Relaxed structures: P3221 SiO2(01-11) on I23 Bi12GeO20(100)

3 cells of SiO2(01-11) on 1 of Bi12GeO20(100), with [10-1-1] along [001]; the film is strained by +4.5% and −2.2% in the plane and +0.1% along its normal. The learned potential PET-MAD placed the film on the substrate, for up to three pairs of terminations. DFT then relaxed up to 6 Å on each side of the interface, with the rest of the substrate held and the rest of the film rigid, and the same atoms of each slab alone.

The strained slab of P3221 SiO2(01-11) alone (108 O and 54 Si atoms), relaxed in r2SCAN+rVV10:
162
Lattice="10.1127 0 0 0 10.1127 0 0 0 32" pbc="T T F"
O 9.573 2.016 6.579
O 2.845 5.397 6.593
O 4.54 8.271 6.624
O 2.301 2.255 7.336
O 5.776 5.532 7.291
O 4.619 0.81 7.502
Si 0.81 1.704 7.529
O 8.177 4.209 7.467
Si 4.221 5.112 7.501
O 1.341 7.578 7.473
O 1.055 0.117 7.631
O 4.468 3.518 7.666
Si 4.83 9.277 7.738
Si 8.794 2.756 7.842
Si 2.119 6.199 7.85
O 7.903 6.825 7.862
Si 3.788 2.088 8.003
Si 7.194 5.378 8.013
Si 0.647 8.816 8.255
O 9.133 8.931 8.357
O 6.442 9.136 8.378
Si 7.72 8.244 8.572
O 7.658 2.01 8.741
O 0.069 2.582 8.741
O 3.538 6.034 8.716
O 1.015 5.396 8.776
O 3.944 9.031 9.123
O 3.735 2.052 9.641
O 7.128 5.229 9.657
O 1.128 8.668 9.78
Si 7.549 1.825 10.355
Si 0.856 5.241 10.384
O 7.59 7.765 10.427
O 7.809 0.248 10.723
O 0.95 1.026 10.729
O 4.322 4.404 10.727
Si 4.146 8.698 10.66
O 6.117 2.396 10.847
Si 4.522 2.792 10.842
O 9.498 5.88 10.794
Si 7.897 6.049 10.812
O 0.981 3.731 10.917
O 4.417 7.133 10.988
Si 1.395 9.616 11.045
O 8.778 2.549 11.131
O 2.075 5.993 11.137
O 5.487 9.403 11.223
Si 0.273 2.36 11.371
Si 3.67 5.75 11.372
Si 7.032 9.135 11.391
O 2.932 9.388 11.488
O 3.847 2.283 12.215
O 7.218 5.654 12.215
O 0.476 9.025 12.215
O 0.565 2.19 12.964
O 3.936 5.561 12.964
O 7.307 8.932 12.964
Si 3.972 2.065 13.812
Si 7.343 5.436 13.812
Si 0.601 8.807 13.812
O 7.497 1.228 14.008
O 0.755 4.598 14.008
O 4.126 7.969 14.008
O 4.218 0.495 14.116
O 7.589 3.866 14.116
O 0.847 7.237 14.116
Si 1.068 3.021 14.251
Si 4.439 6.391 14.251
Si 7.809 9.762 14.251
O 5.288 2.796 14.385
O 8.659 6.166 14.385
O 1.917 9.537 14.385
O 2.645 2.703 14.494
O 6.016 6.074 14.494
O 9.387 9.445 14.494
Si 6.857 2.553 14.691
Si 0.115 5.924 14.691
Si 3.486 9.295 14.691
O 0.236 2.523 15.54
O 3.607 5.894 15.54
O 6.978 9.265 15.54
O 7.067 2.43 16.289
O 0.326 5.801 16.289
O 3.696 9.172 16.289
Si 0.361 2.305 17.136
Si 3.732 5.676 17.136
Si 7.103 9.047 17.136
O 3.886 1.468 17.332
O 7.257 4.838 17.332
O 0.515 8.209 17.332
O 0.607 0.735 17.44
O 3.978 4.106 17.44
O 7.349 7.477 17.44
Si 7.569 3.26 17.576
Si 0.828 6.631 17.576
Si 4.199 10.002 17.576
O 1.677 3.035 17.709
O 5.048 6.406 17.709
O 8.419 9.777 17.709
O 9.147 2.943 17.818
O 2.405 6.314 17.818
O 5.776 9.685 17.818
Si 3.246 2.793 18.015
Si 6.617 6.164 18.015
Si 9.988 9.535 18.015
O 6.738 2.763 18.864
O 10.109 6.134 18.864
O 3.367 9.505 18.864
O 3.457 2.67 19.613
O 6.827 6.041 19.613
O 0.086 9.412 19.613
O 0.341 1.719 20.54
Si 6.879 2.514 20.451
O 3.712 5.09 20.54
Si 0.137 5.885 20.451
O 7.082 8.461 20.54
Si 3.508 9.255 20.451
O 7.08 0.946 20.713
O 0.338 4.317 20.713
O 3.709 7.688 20.713
Si 0.597 0.157 20.868
Si 3.968 3.528 20.868
Si 7.339 6.899 20.868
O 8.191 3.22 21.05
O 1.449 6.59 21.05
O 4.82 9.961 21.05
O 5.55 3.15 21.226
O 8.921 6.521 21.226
O 2.179 9.892 21.226
Si 9.782 2.985 21.32
Si 3.04 6.356 21.32
Si 6.411 9.726 21.32
O 3.084 3.12 22.144
O 6.455 6.491 22.144
O 9.825 9.862 22.144
O 10.071 2.767 22.872
O 3.329 6.138 22.872
O 6.7 9.509 22.872
O 6.911 1.836 23.704
Si 3.139 2.768 23.716
O 0.17 5.207 23.704
Si 6.51 6.139 23.716
O 3.54 8.578 23.704
Si 9.88 9.51 23.716
O 3.426 1.152 23.777
O 6.797 4.523 23.777
O 0.055 7.894 23.777
Si 6.091 3.137 23.881
Si 9.462 6.507 23.881
Si 2.72 9.878 23.881
Si 6.98 0.203 24.292
O 4.577 3.303 24.298
Si 0.238 3.574 24.292
O 7.947 6.674 24.298
Si 3.609 6.945 24.292
O 1.206 10.045 24.298
O 1.872 3.293 24.499
O 5.243 6.664 24.499
O 8.614 10.035 24.499
O 9.373 3.353 25.444
O 2.631 6.724 25.444
O 6.002 10.095 25.444

The interface (48 Bi, 4 Ge, 188 O and 54 Si atoms), relaxed in r2SCAN+rVV10:
294
Lattice="10.1127 0 0 0 10.1127 0 0 0 53.76" pbc="T T F"
O 3.459 5.045 7.111
O 6.66 5.066 7.113
Bi 6.849 0.262 7.612
Bi 5 3.392 7.567
Bi 5.116 6.715 7.567
Bi 3.261 9.844 7.615
O 7.903 2.098 7.936
O 2.202 8.006 7.931
O 0.222 3.726 8.068
O 9.889 6.387 8.067
O 5.136 1.267 8.258
O 4.972 8.838 8.264
Bi 1.959 4.95 8.613
Bi 8.158 5.164 8.62
O 3.146 3.088 8.815
O 6.968 7.024 8.819
Bi 9.818 1.906 8.879
Bi 0.289 8.207 8.88
O 2.481 0.173 9.481
O 7.629 9.938 9.48
O 5.867 3.922 9.579
O 4.243 6.187 9.577
Bi 3.268 1.909 10.613
Bi 6.843 8.205 10.614
O 8.792 2.553 10.654
Ge 5.055 5.056 10.676
O 1.318 7.559 10.651
Bi 6.854 1.759 10.917
O 1.328 2.568 10.899
O 8.782 7.541 10.903
Bi 3.256 8.353 10.916
O 3.977 4.139 11.706
O 6.13 5.974 11.709
O 7.649 0.158 12.14
O 2.467 9.956 12.138
Bi 8.288 4.904 12.523
Bi 1.825 5.208 12.523
Bi 0.152 1.771 12.578
Bi 9.961 8.342 12.578
O 7.036 3.077 12.732
O 3.077 7.036 12.732
O 4.934 1.349 13.252
O 9.99 3.708 13.309
O 0.123 6.405 13.309
O 5.179 8.764 13.252
O 1.98 1.98 13.829
O 8.133 8.133 13.829
Bi 3.231 0.152 14.038
Bi 5.208 3.286 13.984
Bi 4.904 6.827 13.984
Bi 6.881 9.961 14.038
O 2.557 4.934 14.46
O 7.556 5.179 14.46
O 9.09 1.023 14.786
O 1.023 9.09 14.786
O 6.405 2.5 15.686
Bi 1.771 3.231 15.657
Bi 8.342 6.881 15.657
O 3.708 7.613 15.686
Ge 0 0 15.809
O 3.708 2.5 15.931
O 6.405 7.613 15.931
Bi 8.342 3.231 15.961
Bi 1.771 6.881 15.961
O 1.023 1.023 16.832
O 9.09 9.09 16.832
O 7.556 4.934 17.157
O 2.557 5.179 17.157
Bi 6.881 0.152 17.579
Bi 4.904 3.286 17.634
Bi 5.208 6.827 17.634
Bi 3.231 9.961 17.579
O 8.133 1.98 17.788
O 1.98 8.133 17.788
O 0.123 3.708 18.309
O 9.99 6.405 18.309
O 5.179 1.349 18.365
O 4.934 8.764 18.365
O 3.077 3.077 18.885
O 7.036 7.036 18.885
Bi 9.961 1.771 19.04
Bi 0.152 8.342 19.04
Bi 1.825 4.904 19.095
Bi 8.288 5.208 19.095
O 2.5 0.123 19.516
O 7.613 9.99 19.516
O 6.079 4.033 19.842
O 4.033 6.079 19.842
Bi 3.286 1.825 20.713
O 8.764 2.557 20.743
O 1.349 7.556 20.743
Bi 6.827 8.288 20.713
Ge 5.056 5.056 20.865
Bi 6.827 1.825 21.017
O 1.349 2.557 20.988
O 8.764 7.556 20.988
Bi 3.286 8.288 21.017
O 3.987 3.998 21.816
O 6.057 6.05 21.93
O 7.575 0.185 22.237
O 2.413 9.831 22.363
Bi 1.731 5.207 22.535
Bi 0.118 1.841 22.715
O 6.862 3.226 22.737
O 3.257 6.806 22.658
Bi 9.875 8.422 22.726
Bi 8.139 4.99 22.778
O 4.8 1.32 23.322
O 9.955 3.806 23.315
O 5.08 8.768 23.428
O 0.414 6.618 23.631
O 8.018 8.073 23.885
Bi 5.071 3.264 23.985
Bi 4.818 6.839 24.121
Bi 6.734 0.006 24.193
O 2.002 1.977 24.229
Bi 3.143 10.096 24.302
O 2.352 4.859 24.502
O 8.958 1.423 24.597
O 7.458 5.042 24.738
O 0.772 9.338 24.905
O 3.27 7.715 25.337
O 6.271 2.312 25.479
Ge 9.682 0.226 25.654
Bi 1.67 6.558 25.776
Bi 1.742 3.091 26.011
Bi 8.254 7.38 25.991
Bi 7.841 3.434 26.13
O 8.264 9.514 26.209
O 6.254 7.876 26.617
O 3.036 4.907 26.876
O 0.147 1.278 26.981
O 3.09 1.825 27.185
O 6.57 4.599 27.393
O 9.877 7.846 27.514
Si 6.155 8.083 28.227
Si 9.673 1.287 28.517
O 5.409 1.5 28.483
O 8.058 1.535 28.507
Si 2.955 4.828 28.491
Si 3.849 1.967 28.62
O 8.824 4.874 28.596
O 2.027 8.27 28.568
O 4.623 8.374 28.636
Si 7.197 5.186 28.745
O 1.338 4.865 28.759
Si 0.414 8.448 28.821
O 6.913 9.381 28.838
O 6.886 6.78 28.909
O 3.702 3.53 29.084
Si 6.72 0.837 29.157
O 0.159 2.635 29.171
O 3.578 6.12 29.185
O 0.043 10.02 29.181
Si 3.337 7.707 29.315
Si 10.101 4.241 29.374
O 3.255 1.127 29.909
O 6.684 4.43 30.071
O 0.01 7.641 30.164
O 6.677 1.104 30.757
O 9.937 4.596 30.921
O 3.187 8.007 30.88
Si 3.099 1.232 31.533
Si 6.474 4.57 31.666
Si 9.859 7.926 31.73
O 1.535 1.424 31.912
O 9.02 1.366 31.871
O 2.275 4.789 31.881
O 5.64 8.11 31.879
O 4.916 4.837 31.996
O 8.282 8.182 31.983
Si 7.431 1.644 32.086
O 3.796 2.557 32.14
Si 4.072 8.466 32.138
Si 0.708 5.096 32.171
O 7.207 5.885 32.243
O 7.094 3.22 32.318
O 0.459 9.262 32.262
O 3.797 10.066 32.275
Si 3.592 4.108 32.545
O 0.389 6.649 32.498
Si 0.233 0.722 32.55
Si 6.964 7.455 32.556
O 6.934 0.849 33.402
O 0.192 4.22 33.402
O 3.563 7.591 33.402
O 0.099 0.939 34.151
O 3.47 4.309 34.151
O 6.841 7.68 34.151
Si 6.716 0.974 34.998
Si 10.086 4.345 34.998
Si 3.345 7.716 34.998
O 2.507 1.128 35.195
O 5.878 4.499 35.195
O 9.249 7.87 35.195
O 5.146 1.22 35.302
O 8.517 4.591 35.302
O 1.775 7.962 35.302
Si 0.929 1.441 35.438
Si 4.3 4.811 35.438
Si 7.671 8.182 35.438
O 7.446 2.29 35.571
O 0.704 5.661 35.571
O 4.075 9.031 35.571
O 0.612 3.018 35.681
O 3.983 6.389 35.681
O 7.354 9.76 35.681
Si 3.833 0.488 35.877
Si 7.203 3.859 35.877
Si 0.462 7.23 35.877
O 0.432 0.609 36.726
O 3.803 3.98 36.726
O 7.174 7.351 36.726
O 3.71 0.699 37.475
O 7.081 4.069 37.475
O 0.339 7.44 37.475
Si 0.214 0.734 38.323
Si 3.585 4.105 38.323
Si 6.955 7.476 38.323
O 6.118 0.888 38.519
O 9.489 4.259 38.519
O 2.747 7.63 38.519
O 8.757 0.98 38.627
O 2.015 4.351 38.627
O 5.386 7.722 38.627
Si 4.54 1.201 38.762
Si 7.911 4.572 38.762
Si 1.169 7.942 38.762
O 0.944 2.05 38.895
O 4.315 5.421 38.895
O 7.686 8.792 38.895
O 4.223 2.778 39.005
O 7.594 6.149 39.005
O 0.852 9.52 39.005
Si 7.443 0.248 39.202
Si 0.702 3.619 39.202
Si 4.072 6.99 39.202
O 4.043 0.369 40.051
O 7.414 3.74 40.051
O 0.672 7.111 40.051
O 7.321 0.459 40.799
O 0.579 3.83 40.799
O 3.95 7.201 40.799
Si 3.793 0.51 41.638
Si 7.164 3.881 41.638
Si 0.422 7.252 41.638
O 9.74 0.714 41.726
O 2.999 4.085 41.726
O 6.369 7.455 41.726
O 2.226 0.711 41.899
O 5.597 4.082 41.899
O 8.968 7.453 41.899
Si 8.179 0.97 42.054
Si 1.437 4.341 42.054
Si 4.808 7.712 42.054
O 4.499 1.822 42.237
O 7.87 5.193 42.237
O 1.128 8.564 42.237
O 7.801 2.552 42.412
O 1.059 5.923 42.412
O 4.43 9.294 42.412
Si 0.893 0.042 42.507
Si 4.264 3.413 42.507
Si 7.635 6.784 42.507
O 7.771 0.086 43.331
O 1.029 3.457 43.331
O 4.4 6.828 43.331
O 0.676 0.332 44.058
O 4.047 3.703 44.058
O 7.418 7.073 44.058
Si 7.418 0.141 44.902
O 3.116 0.543 44.891
Si 0.677 3.512 44.902
O 6.487 3.913 44.891
Si 4.048 6.883 44.902
O 9.858 7.284 44.891
O 5.803 0.428 44.964
O 9.174 3.799 44.964
O 2.432 7.17 44.964
Si 7.787 3.093 45.068
Si 1.045 6.464 45.068
Si 4.416 9.835 45.068
Si 1.483 0.611 45.479
O 7.954 1.579 45.485
Si 4.854 3.982 45.479
O 1.212 4.95 45.485
Si 8.225 7.353 45.479
O 4.583 8.32 45.485
O 1.202 2.245 45.685
O 4.573 5.616 45.685
O 7.944 8.987 45.685
O 4.633 3.004 46.631
O 8.004 6.375 46.631
O 1.262 9.746 46.631
